Relaxed point defects in Li2MgSnSe4 (Pmn21)

Each is one defect in a periodic cell, named by the atoms that it adds and removes. Nearby atoms may have rearranged, and its site needn't be the most stable one. Unless it was free, the lattice is the bulk crystal's, which may come from another functional.

Mg in place of one Li atom (Li23Mg13Se48Sn12, charge +1), relaxed in r2SCAN+rVV10:
96
Lattice="8.2348 7.2807 -6.7656 -8.2348 7.2807 -6.7656 0 14.5613 6.7656" pbc="T T T"
Se 0.016 13.384 -10.987
Li -2.03 12.155 -10.167
Li 2.044 12.142 -10.147
Sn -0.046 15.754 -10.142
Se -4.076 8.453 -7.626
Se 4.116 8.451 -7.611
Se 0.003 8.566 -7.621
Se -2.062 12.11 -7.624
Se 2.08 12.103 -7.613
Se -4.124 15.734 -7.615
Se 4.117 15.739 -7.597
Se 0.009 15.854 -7.619
Se -2.07 19.385 -7.612
Se 2.079 19.383 -7.617
Se 0 23.129 -7.612
Mg -6.159 9.695 -6.797
Li -2.043 9.711 -6.766
Li 2.081 9.691 -6.779
Li 6.117 9.712 -6.77
Mg 0.021 13.425 -6.791
Sn 4.111 13.353 -6.755
Li -2.082 16.976 -6.776
Li 2.087 16.981 -6.762
Mg 0.004 20.705 -6.804
Mg -0.017 27.94 -6.79
Sn -4.061 13.376 -6.738
Se -4.118 6 -4.215
Se 4.129 6.002 -4.231
Se -0.003 6.118 -4.224
Se -6.18 9.735 -4.216
Se -2.033 9.75 -4.233
Se 2.044 9.752 -4.238
Se 6.191 9.755 -4.235
Se -4.11 13.274 -4.219
Se 4.12 13.278 -4.223
Se 0.004 13.395 -4.221
Se -6.19 17.018 -4.231
Se -2.04 17.014 -4.234
Se 2.044 17.021 -4.226
Se 6.195 17.015 -4.234
Se -4.112 20.554 -4.232
Se 4.119 20.557 -4.229
Se 0.006 20.67 -4.225
Se -2.032 24.309 -4.234
Se 2.044 24.307 -4.241
Mg -4.097 22.977 -3.48
Li -2.029 4.879 -3.39
Li 2.039 4.896 -3.419
Mg -4.062 8.415 -3.391
Mg 4.107 8.426 -3.435
Sn 0.011 8.502 -3.388
Li -6.198 12.176 -3.382
Li -2.021 12.158 -3.384
Li 2.038 12.16 -3.388
Li 6.201 12.168 -3.383
Mg -4.116 15.711 -3.408
Mg 4.119 15.705 -3.41
Sn 0.003 15.778 -3.376
Li -6.189 19.43 -3.406
Li -2.029 19.43 -3.407
Li 2.04 19.434 -3.391
Li 6.192 19.425 -3.399
Mg 4.103 22.975 -3.424
Sn 0.008 23.053 -3.391
Se -0.048 1.265 -0.861
Se -2.082 4.83 -0.852
Se 2.076 4.859 -0.858
Se 0.007 8.571 -0.854
Se -6.162 19.392 -0.86
Se -2.074 19.4 -0.857
Se 6.152 19.382 -0.856
Se -2.076 12.103 -0.847
Se 2.078 12.104 -0.848
Se -4.118 15.734 -0.836
Se 4.117 15.735 -0.83
Se -0.001 15.851 -0.838
Se 2.075 19.377 -0.845
Mg 0 13.419 -0.051
Mg -0.048 6.169 -0.018
Li -2.075 9.694 -0.009
Li 2.079 9.699 -0.005
Sn -4.116 13.35 0.002
Sn 4.121 13.347 -0.005
Li -6.155 16.968 -0.016
Li -2.084 16.975 -0.017
Li 2.082 16.968 -0.003
Li 6.155 16.969 -0.013
Sn -4.118 20.592 0.025
Sn 4.112 20.631 -0.003
Mg 0.015 20.711 -0.036
Se 0.002 6.109 2.543
Se 0 13.381 2.541
Se -2.052 17.028 2.534
Se 2.049 17.035 2.556
Sn -0.004 15.773 3.314
Sn 0.001 8.495 3.386

Li in place of one Mg atom (Li25Mg11Se48Sn12, charge -1), relaxed in r2SCAN+rVV10:
96
Lattice="8.2348 7.2807 -6.7656 -8.2348 7.2807 -6.7656 0 14.5613 6.7656" pbc="T T T"
Se -0.002 13.389 -10.98
Li -2.037 12.142 -10.153
Li 2.035 12.143 -10.153
Sn -0.004 15.774 -10.139
Se -4.125 8.447 -7.608
Se 4.116 8.448 -7.608
Se -0.005 8.575 -7.609
Se -2.082 12.1 -7.606
Se 2.077 12.099 -7.607
Se -4.118 15.73 -7.597
Se 4.109 15.73 -7.598
Se -0.006 15.839 -7.603
Se -2.063 19.379 -7.602
Se 2.055 19.378 -7.6
Se -0.008 23.101 -7.581
Li -6.16 9.684 -6.773
Li -2.086 9.682 -6.773
Li 2.076 9.682 -6.773
Li 6.15 9.685 -6.773
Sn -4.124 13.348 -6.752
Sn 4.118 13.348 -6.753
Mg -0.002 13.415 -6.796
Li -2.086 16.992 -6.771
Li 2.075 16.99 -6.771
Li -0.006 20.704 -6.802
Mg -0.002 27.964 -6.796
Se -4.12 5.999 -4.223
Se 4.118 5.999 -4.223
Se -0.002 6.105 -4.235
Se -6.199 9.739 -4.23
Se -2.046 9.735 -4.227
Se 2.038 9.737 -4.226
Se 6.191 9.737 -4.23
Se -4.124 13.269 -4.219
Se 4.121 13.269 -4.22
Se -0.002 13.386 -4.219
Se -6.203 17.004 -4.234
Se -2.052 17.008 -4.22
Se 2.042 17.01 -4.22
Se 6.192 17.002 -4.235
Se -4.131 20.55 -4.227
Se 4.127 20.55 -4.226
Se -0.002 20.653 -4.247
Se -2.038 24.295 -4.217
Se 2.029 24.296 -4.218
Li -2.037 4.87 -3.391
Li 2.035 4.871 -3.391
Mg -4.126 8.423 -3.409
Mg 4.117 8.423 -3.409
Sn -0.004 8.484 -3.381
Li -6.211 12.156 -3.357
Li -2.039 12.151 -3.375
Li 2.036 12.152 -3.374
Li 6.208 12.155 -3.359
Mg -4.136 15.7 -3.395
Mg 4.126 15.7 -3.395
Sn -0.005 15.774 -3.374
Li -6.196 19.413 -3.386
Li -2.028 19.445 -3.403
Li 2.025 19.446 -3.402
Li 6.194 19.412 -3.387
Mg -4.105 22.968 -3.431
Sn -0.004 22.992 -3.394
Mg 4.096 22.969 -3.431
Se -0.005 8.556 -0.85
Se -0.005 1.271 -0.84
Se -2.076 4.821 -0.847
Se 2.07 4.819 -0.846
Se -2.064 12.109 -0.836
Se 2.055 12.107 -0.836
Se -4.114 15.716 -0.824
Se 4.101 15.716 -0.824
Se -0.007 15.846 -0.837
Se -6.16 19.366 -0.835
Se -2.08 19.379 -0.844
Se 2.075 19.378 -0.844
Se 6.155 19.368 -0.836
Mg -0.003 20.713 -0.059
Mg -0.002 6.14 -0.012
Li -2.084 9.695 -0.008
Li 2.073 9.693 -0.007
Sn -4.16 13.311 -0.01
Sn 4.151 13.311 -0.011
Mg -0.004 13.419 -0.026
Li -6.171 16.936 -0.003
Li 6.157 16.939 -0.003
Li -2.091 16.963 -0.002
Li 2.078 16.962 -0.002
Sn -4.122 20.623 0.001
Sn 4.117 20.624 0.001
Se -0.002 6.117 2.544
Se -2.046 17.012 2.546
Se 2.037 17.014 2.546
Se -0.002 13.379 2.558
Sn -0.004 15.762 3.387
Sn -0.005 8.491 3.455
